Relaxed structures from a DFT study of the reaction C (adatom) + Si (top layer) → C (top layer) + Si (adatom) (incorporation of an adatom) on clean Si(001)-2×1

They can include metastable forms and reference structures, such as a clean host or a free molecule. Learned potentials proposed many of the starting structures, and made any amorphous part.

A slab (CH32Si112), relaxed in r2SCAN+rVV10 with the first 64 atoms held:
145
Lattice="15.3748 0 0 0 15.3748 0 0 0 22.5" pbc="T T F"
H 1.922 0.789 6
H 5.766 0.789 6
H 9.609 0.789 6
H 13.453 0.789 6
H 1.922 3.055 6
H 5.766 3.055 6
H 9.609 3.055 6
H 13.453 3.055 6
H 1.922 4.633 6
H 5.766 4.633 6
H 9.609 4.633 6
H 13.453 4.633 6
H 1.922 6.899 6
H 5.766 6.899 6
H 9.609 6.899 6
H 13.453 6.899 6
H 1.922 8.476 6
H 5.766 8.476 6
H 9.609 8.476 6
H 13.453 8.476 6
H 1.922 10.742 6
H 5.766 10.742 6
H 9.609 10.742 6
H 13.453 10.742 6
H 1.922 12.32 6
H 5.766 12.32 6
H 9.609 12.32 6
H 13.453 12.32 6
H 1.922 14.586 6
H 5.766 14.586 6
H 9.609 14.586 6
H 13.453 14.586 6
Si 1.922 1.922 6.968
Si 5.766 1.922 6.968
Si 9.609 1.922 6.968
Si 13.453 1.922 6.968
Si 1.922 5.766 6.968
Si 5.766 5.766 6.968
Si 9.609 5.766 6.968
Si 13.453 5.766 6.968
Si 1.922 9.609 6.968
Si 5.766 9.609 6.968
Si 9.609 9.609 6.968
Si 13.453 9.609 6.968
Si 1.922 13.453 6.968
Si 5.766 13.453 6.968
Si 9.609 13.453 6.968
Si 13.453 13.453 6.968
Si 0 1.922 8.327
Si 3.844 1.922 8.327
Si 7.687 1.922 8.327
Si 11.531 1.922 8.327
Si 0 5.766 8.327
Si 3.844 5.766 8.327
Si 7.687 5.766 8.327
Si 11.531 5.766 8.327
Si 0 9.609 8.327
Si 3.844 9.609 8.327
Si 7.687 9.609 8.327
Si 11.531 9.609 8.327
Si 0 13.453 8.327
Si 3.844 13.453 8.327
Si 7.687 13.453 8.327
Si 11.531 13.453 8.327
Si 3.9 0.003 9.696
Si 7.659 0.005 9.704
Si 11.581 -0.001 9.692
Si 15.363 0.003 9.706
Si 7.635 3.831 9.664
Si 11.547 3.834 9.672
Si 15.316 3.842 9.687
Si 3.867 3.852 9.701
Si 3.885 7.687 9.665
Si 7.678 7.697 9.651
Si 11.585 7.689 9.659
Si 15.356 7.69 9.683
Si 3.879 11.519 9.704
Si 7.623 11.534 9.684
Si 11.555 11.538 9.676
Si 15.333 11.524 9.699
Si 9.583 3.785 10.921
Si 1.942 7.669 10.95
Si 9.637 7.689 10.904
Si 9.587 11.59 10.923
Si 1.958 0.02 10.983
Si 9.629 0.004 10.968
Si 1.889 3.827 10.962
Si 1.916 11.506 10.981
Si 5.778 3.84 11.132
Si 13.412 3.821 11.128
Si 5.789 7.718 11.063
Si 13.459 7.688 11.114
Si 13.425 11.543 11.138
Si 5.777 0.026 11.175
Si 5.758 11.517 11.18
Si 13.465 15.372 11.152
Si 9.554 5.732 12.171
Si 9.574 9.644 12.174
Si 1.942 1.939 12.337
Si 9.586 1.915 12.309
Si 1.854 5.759 12.279
Si 1.952 9.558 12.32
Si 1.93 13.445 12.283
Si 9.596 13.465 12.302
Si 5.874 5.821 12.434
Si 13.409 5.765 12.497
Si 13.441 9.604 12.52
Si 13.432 1.915 12.566
Si 5.727 1.96 12.604
Si 5.818 9.556 12.568
Si 13.442 13.449 12.573
Si 5.764 13.458 12.566
Si 3.829 5.782 13.559
Si 11.366 5.726 13.705
Si 11.383 9.633 13.722
Si 11.408 1.801 13.847
Si 0.082 2.032 13.812
Si 7.761 2.085 13.841
Si 0.011 5.597 13.788
Si 7.862 5.97 13.771
Si 7.887 9.407 13.774
Si 0.075 9.707 13.804
Si 7.778 13.316 13.834
Si 0.113 13.352 13.802
Si 3.74 13.577 13.826
Si 11.412 13.576 13.845
Si 3.702 1.987 13.91
Si 3.802 9.481 13.86
C 8.484 7.685 14.277
Si 10.272 7.678 14.334
Si 0.979 0.019 14.544
Si 10.407 3.778 14.533
Si 0.806 7.629 14.505
Si 10.431 11.591 14.534
Si 8.643 0.016 14.575
Si 2.881 11.526 14.567
Si 2.908 4.001 14.985
Si 3.097 7.529 15.048
Si 3.19 0.048 15.233
Si 8.214 4.018 15.198
Si 8.24 11.375 15.187
Si 0.647 11.523 15.235
Si 10.872 0.002 15.294
Si 0.529 3.844 15.293
Si 4.303 5.658 15.914

A slab (CH32Si112), relaxed in r2SCAN+rVV10 with the first 64 atoms held:
145
Lattice="15.3748 0 0 0 15.3748 0 0 0 22.5" pbc="T T F"
H 1.922 0.789 6
H 5.766 0.789 6
H 9.609 0.789 6
H 13.453 0.789 6
H 1.922 3.055 6
H 5.766 3.055 6
H 9.609 3.055 6
H 13.453 3.055 6
H 1.922 4.633 6
H 5.766 4.633 6
H 9.609 4.633 6
H 13.453 4.633 6
H 1.922 6.899 6
H 5.766 6.899 6
H 9.609 6.899 6
H 13.453 6.899 6
H 1.922 8.476 6
H 5.766 8.476 6
H 9.609 8.476 6
H 13.453 8.476 6
H 1.922 10.742 6
H 5.766 10.742 6
H 9.609 10.742 6
H 13.453 10.742 6
H 1.922 12.32 6
H 5.766 12.32 6
H 9.609 12.32 6
H 13.453 12.32 6
H 1.922 14.586 6
H 5.766 14.586 6
H 9.609 14.586 6
H 13.453 14.586 6
Si 1.922 1.922 6.968
Si 5.766 1.922 6.968
Si 9.609 1.922 6.968
Si 13.453 1.922 6.968
Si 1.922 5.766 6.968
Si 5.766 5.766 6.968
Si 9.609 5.766 6.968
Si 13.453 5.766 6.968
Si 1.922 9.609 6.968
Si 5.766 9.609 6.968
Si 9.609 9.609 6.968
Si 13.453 9.609 6.968
Si 1.922 13.453 6.968
Si 5.766 13.453 6.968
Si 9.609 13.453 6.968
Si 13.453 13.453 6.968
Si 0 1.922 8.327
Si 3.844 1.922 8.327
Si 7.687 1.922 8.327
Si 11.531 1.922 8.327
Si 0 5.766 8.327
Si 3.844 5.766 8.327
Si 7.687 5.766 8.327
Si 11.531 5.766 8.327
Si 0 9.609 8.327
Si 3.844 9.609 8.327
Si 7.687 9.609 8.327
Si 11.531 9.609 8.327
Si 0 13.453 8.327
Si 3.844 13.453 8.327
Si 7.687 13.453 8.327
Si 11.531 13.453 8.327
Si 7.633 0.001 9.686
Si 7.659 3.839 9.672
Si 11.606 3.841 9.677
Si 3.9 3.858 9.708
Si 15.355 3.854 9.699
Si 3.851 7.684 9.677
Si 7.627 7.685 9.667
Si 11.529 7.677 9.656
Si 15.313 7.688 9.681
Si 3.917 11.525 9.695
Si 7.666 11.538 9.669
Si 11.592 11.544 9.658
Si 15.367 11.526 9.695
Si 3.854 15.371 9.704
Si 11.558 15.37 9.704
Si 15.319 15.372 9.695
Si 9.635 3.788 10.895
Si 1.892 7.705 10.95
Si 9.577 7.686 10.922
Si 9.638 11.586 10.896
Si 1.938 3.87 10.983
Si 1.966 11.547 10.964
Si 1.886 15.355 10.982
Si 9.583 15.372 10.96
Si 5.751 0.002 11.147
Si 5.738 7.686 11.107
Si 13.394 7.657 11.096
Si 13.456 11.551 11.114
Si 13.478 3.845 11.165
Si 5.809 3.857 11.162
Si 5.822 11.528 11.152
Si 13.442 15.35 11.174
Si 9.624 5.708 12.179
Si 9.64 9.665 12.178
Si 1.912 1.929 12.283
Si 9.612 1.919 12.275
Si 1.895 5.819 12.324
Si 1.995 9.614 12.28
Si 1.899 13.436 12.338
Si 9.618 13.454 12.281
Si 13.355 9.59 12.433
Si 5.849 9.572 12.532
Si 5.773 1.93 12.561
Si 13.452 1.914 12.566
Si 5.817 5.808 12.557
Si 13.407 5.784 12.574
Si 13.487 13.418 12.605
Si 5.782 13.454 12.554
Si 0.02 9.6 13.562
Si 0.102 1.795 13.826
Si 7.806 1.88 13.812
Si 3.733 2.018 13.798
Si 11.419 2.028 13.81
Si 11.35 5.635 13.795
Si 3.78 5.677 13.805
Si 7.885 6.041 13.769
Si 7.898 9.341 13.756
Si 11.38 9.726 13.783
Si 3.845 9.762 13.787
Si 3.762 13.341 13.809
Si 11.431 13.323 13.813
Si 7.809 13.494 13.811
Si 0.045 5.884 13.869
Si 0.138 13.388 13.912
C 8.577 7.69 14.32
Si 10.378 7.687 14.402
Si 3.025 7.744 14.51
Si 2.862 15.353 14.541
Si 10.552 15.36 14.531
Si 0.97 3.841 14.57
Si 8.688 3.95 14.586
Si 8.7 11.426 14.58
Si 0.938 11.376 14.99
Si 0.733 7.847 15.052
Si 3.205 3.852 15.223
Si 0.65 15.326 15.235
Si 8.333 15.373 15.226
Si 10.913 3.84 15.285
Si 3.318 11.524 15.28
Si 10.928 11.512 15.28
Si 14.907 9.72 15.914

A slab (CH32Si112), relaxed in r2SCAN+rVV10 with the first 64 atoms held:
145
Lattice="15.3748 0 0 0 15.3748 0 0 0 22.5" pbc="T T F"
H 1.922 0.789 6
H 5.766 0.789 6
H 9.609 0.789 6
H 13.453 0.789 6
H 1.922 3.055 6
H 5.766 3.055 6
H 9.609 3.055 6
H 13.453 3.055 6
H 1.922 4.633 6
H 5.766 4.633 6
H 9.609 4.633 6
H 13.453 4.633 6
H 1.922 6.899 6
H 5.766 6.899 6
H 9.609 6.899 6
H 13.453 6.899 6
H 1.922 8.476 6
H 5.766 8.476 6
H 9.609 8.476 6
H 13.453 8.476 6
H 1.922 10.742 6
H 5.766 10.742 6
H 9.609 10.742 6
H 13.453 10.742 6
H 1.922 12.32 6
H 5.766 12.32 6
H 9.609 12.32 6
H 13.453 12.32 6
H 1.922 14.586 6
H 5.766 14.586 6
H 9.609 14.586 6
H 13.453 14.586 6
Si 1.922 1.922 6.968
Si 5.766 1.922 6.968
Si 9.609 1.922 6.968
Si 13.453 1.922 6.968
Si 1.922 5.766 6.968
Si 5.766 5.766 6.968
Si 9.609 5.766 6.968
Si 13.453 5.766 6.968
Si 1.922 9.609 6.968
Si 5.766 9.609 6.968
Si 9.609 9.609 6.968
Si 13.453 9.609 6.968
Si 1.922 13.453 6.968
Si 5.766 13.453 6.968
Si 9.609 13.453 6.968
Si 13.453 13.453 6.968
Si 0 1.922 8.327
Si 3.844 1.922 8.327
Si 7.687 1.922 8.327
Si 11.531 1.922 8.327
Si 0 5.766 8.327
Si 3.844 5.766 8.327
Si 7.687 5.766 8.327
Si 11.531 5.766 8.327
Si 0 9.609 8.327
Si 3.844 9.609 8.327
Si 7.687 9.609 8.327
Si 11.531 9.609 8.327
Si 0 13.453 8.327
Si 3.844 13.453 8.327
Si 7.687 13.453 8.327
Si 11.531 13.453 8.327
Si 11.575 7.677 9.646
Si 7.673 0.001 9.688
Si 11.585 -0.001 9.696
Si 7.627 3.839 9.68
Si 11.57 3.842 9.691
Si 15.325 3.846 9.695
Si 3.865 3.854 9.711
Si 3.895 7.688 9.674
Si 7.666 7.684 9.665
Si 15.371 7.69 9.69
Si 3.878 11.528 9.695
Si 7.628 11.536 9.675
Si 11.534 11.547 9.658
Si 15.325 11.531 9.679
Si 3.891 15.367 9.7
Si 15.349 15.368 9.699
Si 9.591 3.789 10.922
Si 9.637 7.685 10.903
Si 1.904 11.513 10.948
Si 9.583 11.586 10.925
Si 9.631 0.005 10.966
Si 1.89 3.868 10.982
Si 1.962 7.674 10.97
Si 1.932 15.354 10.981
Si 5.797 0.007 11.142
Si 5.784 7.673 11.103
Si 13.448 7.653 11.081
Si 13.404 11.569 11.088
Si 13.471 0.007 11.166
Si 5.764 3.865 11.167
Si 13.445 3.86 11.171
Si 5.768 11.51 11.157
Si 9.581 5.732 12.179
Si 9.591 9.639 12.176
Si 1.908 1.919 12.283
Si 9.596 1.916 12.305
Si 1.9 5.783 12.342
Si 1.993 9.61 12.288
Si 1.89 13.403 12.314
Si 9.594 13.466 12.297
Si 13.382 9.606 12.382
Si 5.853 9.556 12.534
Si 5.788 13.451 12.538
Si 5.765 1.928 12.557
Si 13.443 1.933 12.583
Si 5.811 5.806 12.568
Si 13.502 5.804 12.585
Si 13.417 13.443 12.57
Si 0.015 9.604 13.562
Si 11.404 5.741 13.714
Si 11.414 9.631 13.715
Si 3.729 1.83 13.796
Si 11.411 1.802 13.848
Si 0.102 2.052 13.831
Si 7.774 2.072 13.837
Si 3.773 5.884 13.807
Si 7.888 5.972 13.774
Si 3.849 9.435 13.791
Si 7.903 9.402 13.767
Si 7.783 13.307 13.834
Si 3.766 13.546 13.791
Si 11.399 13.578 13.844
Si 0.138 5.826 13.917
Si 0.05 13.335 13.865
C 8.506 7.688 14.282
Si 10.294 7.685 14.334
Si 10.439 3.792 14.532
Si 2.873 3.874 14.541
Si 3.053 11.465 14.51
Si 10.442 11.58 14.521
Si 0.972 0.005 14.569
Si 8.652 0.005 14.571
Si 0.923 7.839 14.998
Si 0.747 11.366 15.036
Si 0.66 3.892 15.244
Si 8.249 4.009 15.185
Si 8.253 11.364 15.18
Si 3.203 15.367 15.222
Si 10.878 0.002 15.302
Si 3.301 7.686 15.285
Si 14.91 9.514 15.911

A slab (CH32Si112), relaxed in r2SCAN+rVV10 with the first 64 atoms held:
145
Lattice="15.3748 0 0 0 15.3748 0 0 0 22.5" pbc="T T F"
H 1.922 0.789 6
H 5.766 0.789 6
H 9.609 0.789 6
H 13.453 0.789 6
H 1.922 3.055 6
H 5.766 3.055 6
H 9.609 3.055 6
H 13.453 3.055 6
H 1.922 4.633 6
H 5.766 4.633 6
H 9.609 4.633 6
H 13.453 4.633 6
H 1.922 6.899 6
H 5.766 6.899 6
H 9.609 6.899 6
H 13.453 6.899 6
H 1.922 8.476 6
H 5.766 8.476 6
H 9.609 8.476 6
H 13.453 8.476 6
H 1.922 10.742 6
H 5.766 10.742 6
H 9.609 10.742 6
H 13.453 10.742 6
H 1.922 12.32 6
H 5.766 12.32 6
H 9.609 12.32 6
H 13.453 12.32 6
H 1.922 14.586 6
H 5.766 14.586 6
H 9.609 14.586 6
H 13.453 14.586 6
Si 1.922 1.922 6.968
Si 5.766 1.922 6.968
Si 9.609 1.922 6.968
Si 13.453 1.922 6.968
Si 1.922 5.766 6.968
Si 5.766 5.766 6.968
Si 9.609 5.766 6.968
Si 13.453 5.766 6.968
Si 1.922 9.609 6.968
Si 5.766 9.609 6.968
Si 9.609 9.609 6.968
Si 13.453 9.609 6.968
Si 1.922 13.453 6.968
Si 5.766 13.453 6.968
Si 9.609 13.453 6.968
Si 13.453 13.453 6.968
Si 0 1.922 8.327
Si 3.844 1.922 8.327
Si 7.687 1.922 8.327
Si 11.531 1.922 8.327
Si 0 5.766 8.327
Si 3.844 5.766 8.327
Si 7.687 5.766 8.327
Si 11.531 5.766 8.327
Si 0 9.609 8.327
Si 3.844 9.609 8.327
Si 7.687 9.609 8.327
Si 11.531 9.609 8.327
Si 0 13.453 8.327
Si 3.844 13.453 8.327
Si 7.687 13.453 8.327
Si 11.531 13.453 8.327
Si 3.878 0.002 9.697
Si 7.64 0.003 9.698
Si 11.536 0.001 9.697
Si 3.908 3.845 9.684
Si 7.649 3.839 9.673
Si 11.582 3.838 9.682
Si 15.357 3.844 9.687
Si 3.854 7.689 9.674
Si 7.631 7.688 9.672
Si 11.581 7.698 9.653
Si 15.324 7.693 9.675
Si 3.909 11.525 9.691
Si 7.663 11.531 9.686
Si 11.586 11.529 9.691
Si 15.341 11.524 9.703
Si 15.318 15.371 9.679
Si 1.953 3.844 10.943
Si 9.609 3.816 10.92
Si 1.895 7.689 10.942
Si 9.618 7.73 10.876
Si 1.948 11.526 10.944
Si 9.626 11.557 10.944
Si 1.898 15.371 10.939
Si 9.582 0.012 10.994
Si 13.47 3.845 11.136
Si 5.729 7.687 11.115
Si 13.442 7.708 11.123
Si 13.428 15.353 11.132
Si 5.76 0.008 11.171
Si 5.79 3.848 11.151
Si 5.801 11.512 11.16
Si 13.453 11.505 11.18
Si 9.649 5.784 12.119
Si 9.639 9.626 12.23
Si 1.925 1.918 12.265
Si 9.545 1.954 12.325
Si 1.932 5.767 12.268
Si 1.914 9.606 12.276
Si 1.916 13.451 12.268
Si 9.597 13.452 12.3
Si 13.484 1.907 12.521
Si 5.776 5.792 12.538
Si 13.481 5.791 12.509
Si 5.785 1.943 12.589
Si 5.78 9.566 12.563
Si 13.398 9.57 12.613
Si 5.768 13.439 12.561
Si 13.439 13.444 12.568
Si 7.902 5.959 13.618
Si 11.419 5.848 13.667
Si 0.115 1.8 13.804
Si 11.466 1.887 13.776
Si 3.736 2.032 13.804
Si 3.75 5.666 13.804
Si 0.112 5.879 13.798
Si 7.852 9.285 13.75
Si 0.091 9.485 13.816
Si 3.739 9.706 13.805
Si 3.733 13.342 13.803
Si 11.411 13.313 13.834
Si 7.789 13.466 13.825
Si 0.103 13.55 13.806
Si 7.792 2.007 13.9
Si 11.315 9.614 13.864
C 8.429 7.618 14.441
Si 2.854 -0.001 14.539
Si 0.982 3.842 14.528
Si 10.515 3.883 14.453
Si 2.847 7.685 14.543
Si 0.982 11.515 14.539
Si 10.462 15.311 14.546
Si 8.67 11.37 14.583
Si 10.375 7.621 14.827
Si 8.34 4.085 15.109
Si 8.267 0.016 15.19
Si 10.881 11.481 15.249
Si 3.204 3.848 15.253
Si 0.625 7.678 15.278
Si 3.208 11.525 15.256
Si 0.629 15.363 15.268
Si 8.574 6.943 16.244

A slab (CH32Si112), relaxed in r2SCAN+rVV10 with the first 64 atoms held:
145
Lattice="15.3748 0 0 0 15.3748 0 0 0 22.5" pbc="T T F"
H 1.922 0.789 6
H 5.766 0.789 6
H 9.609 0.789 6
H 13.453 0.789 6
H 1.922 3.055 6
H 5.766 3.055 6
H 9.609 3.055 6
H 13.453 3.055 6
H 1.922 4.633 6
H 5.766 4.633 6
H 9.609 4.633 6
H 13.453 4.633 6
H 1.922 6.899 6
H 5.766 6.899 6
H 9.609 6.899 6
H 13.453 6.899 6
H 1.922 8.476 6
H 5.766 8.476 6
H 9.609 8.476 6
H 13.453 8.476 6
H 1.922 10.742 6
H 5.766 10.742 6
H 9.609 10.742 6
H 13.453 10.742 6
H 1.922 12.32 6
H 5.766 12.32 6
H 9.609 12.32 6
H 13.453 12.32 6
H 1.922 14.586 6
H 5.766 14.586 6
H 9.609 14.586 6
H 13.453 14.586 6
Si 1.922 1.922 6.968
Si 5.766 1.922 6.968
Si 9.609 1.922 6.968
Si 13.453 1.922 6.968
Si 1.922 5.766 6.968
Si 5.766 5.766 6.968
Si 9.609 5.766 6.968
Si 13.453 5.766 6.968
Si 1.922 9.609 6.968
Si 5.766 9.609 6.968
Si 9.609 9.609 6.968
Si 13.453 9.609 6.968
Si 1.922 13.453 6.968
Si 5.766 13.453 6.968
Si 9.609 13.453 6.968
Si 13.453 13.453 6.968
Si 0 1.922 8.327
Si 3.844 1.922 8.327
Si 7.687 1.922 8.327
Si 11.531 1.922 8.327
Si 0 5.766 8.327
Si 3.844 5.766 8.327
Si 7.687 5.766 8.327
Si 11.531 5.766 8.327
Si 0 9.609 8.327
Si 3.844 9.609 8.327
Si 7.687 9.609 8.327
Si 11.531 9.609 8.327
Si 0 13.453 8.327
Si 3.844 13.453 8.327
Si 7.687 13.453 8.327
Si 11.531 13.453 8.327
Si 11.62 7.691 9.649
Si 3.912 0.002 9.69
Si 7.672 0.004 9.693
Si 11.575 0.003 9.7
Si 15.352 -0.001 9.689
Si 3.869 3.846 9.691
Si 7.619 3.839 9.677
Si 11.55 3.836 9.682
Si 15.315 3.842 9.682
Si 3.895 7.689 9.665
Si 7.664 7.69 9.668
Si 15.368 7.691 9.682
Si 3.871 11.526 9.697
Si 7.628 11.53 9.689
Si 11.544 11.532 9.69
Si 15.302 11.526 9.693
Si 1.895 3.845 10.94
Si 9.574 3.805 10.925
Si 1.957 7.689 10.944
Si 9.663 7.715 10.864
Si 1.89 11.529 10.942
Si 1.951 15.373 10.94
Si 9.621 0.014 10.983
Si 9.58 11.553 10.955
Si 13.426 3.835 11.14
Si 5.77 7.696 11.106
Si 13.488 7.694 11.123
Si 13.471 15.365 11.15
Si 5.804 0.007 11.161
Si 5.75 3.858 11.157
Si 5.756 11.512 11.168
Si 13.407 11.516 11.166
Si 9.642 5.776 12.116
Si 9.612 9.602 12.221
Si 1.921 1.921 12.265
Si 9.584 1.941 12.332
Si 1.929 5.765 12.269
Si 1.92 9.61 12.274
Si 1.916 13.452 12.268
Si 9.59 13.46 12.297
Si 5.771 5.808 12.537
Si 13.477 5.779 12.515
Si 5.771 1.943 12.576
Si 13.451 1.914 12.558
Si 5.792 9.564 12.57
Si 13.431 9.574 12.579
Si 5.765 13.447 12.56
Si 13.435 13.445 12.572
Si 7.896 5.988 13.618
Si 11.405 5.814 13.662
Si 3.732 1.818 13.804
Si 11.434 1.789 13.839
Si 0.109 2.026 13.803
Si 0.11 5.659 13.801
Si 3.748 5.883 13.808
Si 7.88 9.37 13.753
Si 3.746 9.491 13.804
Si 11.36 9.516 13.812
Si 0.101 9.708 13.811
Si 0.102 13.34 13.809
Si 7.778 13.31 13.831
Si 11.398 13.547 13.828
Si 3.731 13.557 13.802
Si 7.769 2.121 13.891
C 8.413 7.653 14.428
Si 10.567 3.835 14.481
Si 2.857 3.853 14.536
Si 0.995 7.684 14.545
Si 2.86 11.521 14.536
Si 0.991 15.37 14.539
Si 8.636 0.024 14.603
Si 10.494 11.526 14.564
Si 10.351 7.598 14.828
Si 8.379 4.128 15.133
Si 8.287 11.35 15.128
Si 3.215 -0.001 15.261
Si 0.63 3.845 15.26
Si 3.216 7.688 15.272
Si 0.634 11.524 15.263
Si 10.868 15.361 15.264
Si 8.518 7.019 16.244

A slab (CH32Si112), relaxed in r2SCAN+rVV10 with the first 64 atoms held:
145
Lattice="15.3748 0 0 0 15.3748 0 0 0 22.5" pbc="T T F"
H 1.922 0.789 6
H 5.766 0.789 6
H 9.609 0.789 6
H 13.453 0.789 6
H 1.922 3.055 6
H 5.766 3.055 6
H 9.609 3.055 6
H 13.453 3.055 6
H 1.922 4.633 6
H 5.766 4.633 6
H 9.609 4.633 6
H 13.453 4.633 6
H 1.922 6.899 6
H 5.766 6.899 6
H 9.609 6.899 6
H 13.453 6.899 6
H 1.922 8.476 6
H 5.766 8.476 6
H 9.609 8.476 6
H 13.453 8.476 6
H 1.922 10.742 6
H 5.766 10.742 6
H 9.609 10.742 6
H 13.453 10.742 6
H 1.922 12.32 6
H 5.766 12.32 6
H 9.609 12.32 6
H 13.453 12.32 6
H 1.922 14.586 6
H 5.766 14.586 6
H 9.609 14.586 6
H 13.453 14.586 6
Si 1.922 1.922 6.968
Si 5.766 1.922 6.968
Si 9.609 1.922 6.968
Si 13.453 1.922 6.968
Si 1.922 5.766 6.968
Si 5.766 5.766 6.968
Si 9.609 5.766 6.968
Si 13.453 5.766 6.968
Si 1.922 9.609 6.968
Si 5.766 9.609 6.968
Si 9.609 9.609 6.968
Si 13.453 9.609 6.968
Si 1.922 13.453 6.968
Si 5.766 13.453 6.968
Si 9.609 13.453 6.968
Si 13.453 13.453 6.968
Si 0 1.922 8.327
Si 3.844 1.922 8.327
Si 7.687 1.922 8.327
Si 11.531 1.922 8.327
Si 0 5.766 8.327
Si 3.844 5.766 8.327
Si 7.687 5.766 8.327
Si 11.531 5.766 8.327
Si 0 9.609 8.327
Si 3.844 9.609 8.327
Si 7.687 9.609 8.327
Si 11.531 9.609 8.327
Si 0 13.453 8.327
Si 3.844 13.453 8.327
Si 7.687 13.453 8.327
Si 11.531 13.453 8.327
Si 15.346 0 9.693
Si 3.873 3.849 9.698
Si 7.631 3.847 9.69
Si 11.547 3.844 9.69
Si 15.305 3.85 9.692
Si 3.886 7.684 9.662
Si 7.663 7.685 9.667
Si 11.609 7.686 9.658
Si 15.358 7.685 9.685
Si 3.864 11.528 9.688
Si 7.623 11.533 9.669
Si 11.564 11.536 9.674
Si 15.318 11.533 9.678
Si 3.914 15.372 9.692
Si 7.675 15.372 9.696
Si 11.566 15.37 9.708
Si 1.95 0.001 10.939
Si 1.892 3.845 10.943
Si 1.949 7.685 10.943
Si 9.648 7.679 10.881
Si 1.895 11.531 10.943
Si 9.583 11.58 10.901
Si 9.585 3.836 10.956
Si 9.612 15.36 11.004
Si 5.764 7.663 11.095
Si 13.477 7.691 11.134
Si 5.752 11.52 11.139
Si 13.44 11.541 11.136
Si 5.759 3.857 11.168
Si 13.412 3.864 11.165
Si 5.809 15.362 11.163
Si 13.463 15.373 11.16
Si 9.739 9.641 12.119
Si 9.607 5.784 12.227
Si 1.92 1.922 12.268
Si 9.584 1.927 12.307
Si 1.921 5.765 12.272
Si 1.927 9.607 12.269
Si 9.641 13.421 12.327
Si 1.93 13.455 12.268
Si 5.737 9.566 12.505
Si 13.456 9.609 12.525
Si 5.77 1.924 12.564
Si 13.447 1.934 12.562
Si 5.794 5.802 12.574
Si 13.432 5.805 12.584
Si 5.788 13.415 12.572
Si 13.439 13.447 12.572
Si 7.872 9.269 13.517
Si 11.415 9.697 13.73
Si 3.736 1.815 13.802
Si 11.414 1.857 13.813
Si 0.107 2.029 13.807
Si 7.777 2.064 13.844
Si 0.104 5.665 13.813
Si 3.744 5.881 13.803
Si 11.362 5.869 13.828
Si 7.877 5.975 13.776
Si 3.741 9.486 13.812
Si 0.103 9.714 13.797
Si 0.109 13.343 13.798
Si 3.748 13.557 13.802
Si 7.816 13.23 13.856
Si 11.42 13.377 13.852
C 8.394 7.709 14.401
Si 2.864 3.849 14.538
Si 0.992 7.692 14.542
Si 2.867 11.526 14.533
Si 0.994 15.37 14.536
Si 10.487 3.864 14.585
Si 8.661 15.341 14.563
Si 8.847 11.143 14.712
Si 10.403 7.835 14.796
Si 10.873 15.329 15.087
Si 8.278 4.014 15.161
Si 0.644 11.527 15.25
Si 0.639 3.845 15.26
Si 3.215 7.681 15.276
Si 11.105 11.466 15.265
Si 3.22 15.373 15.261
Si 8.608 8.712 16.044
